Relaxed crystal structures

NaBaAsO4 (P3m1), relaxed in r2SCAN:
{"group": "P3m1", "cell": {"a": 5.759, "c": 7.418}, "sites": [["Na", "1a", 0, 0, 0], ["Na", "1b", "1/3", "2/3", 0.1803], ["Ba", "1a", 0, 0, 0.4843], ["Ba", "1c", "2/3", "1/3", 0.8509], ["As", "1b", "1/3", "2/3", 0.7039], ["As", "1c", "2/3", "1/3", 0.283], ["O", "1b", "1/3", "2/3", 0.4785], ["O", "1c", "2/3", "1/3", 0.5095], ["O", "3d", 0.1749, 0.8251, 0.788], ["O", "3d", 0.8235, 0.1765, 0.1962]]}

NaLi2AsO4 (I-42m), relaxed in r2SCAN:
{"group": "I-42m", "cell": {"a": 5, "c": 7.075}, "sites": [["As", "2a", 0, 0, 0], ["Na", "2b", 0, 0, 0.5], ["Li", "4d", 0, 0.5, 0.25], ["O", "8i", 0.1977, 0.1977, 0.1355]]}

NaBeAsO4 (Cc), relaxed in r2SCAN:
{"group": "Cc", "cell": {"a": 4.791, "b": 8.513, "c": 8.111, "beta": 91.03}, "sites": [["Na", "4a", 0.061, 0.0205, 0.25], ["As", "4a", 0.0649, 0.3293, 0.0347], ["Be", "4a", 0.0642, 0.3442, 0.4158], ["O", "4a", 0.1911, 0.3491, 0.2291], ["O", "4a", 0.3384, 0.2967, 0.9132], ["O", "4a", 0.9002, 0.4951, -0.0289], ["O", "4a", 0.8379, 0.1782, 0.0348]]}

NaBeAsO4 (Pc), relaxed in r2SCAN:
{"group": "Pn", "cell": {"a": 6.973, "b": 4.961, "c": 4.892, "beta": 90.08}, "sites": [["Na", "2a", 0.62, 0.7389, 0], ["As", "2a", 0.12, 0.7979, 0.0122], ["Be", "2a", 0.3697, 0.2969, 0.0101], ["O", "2a", 0.0672, 0.7756, 0.3484], ["O", "2a", 0.4221, 0.2798, 0.3331], ["O", "2a", 0.1801, 0.1201, 0.9438], ["O", "2a", 0.3096, 0.6049, 0.9293]]}
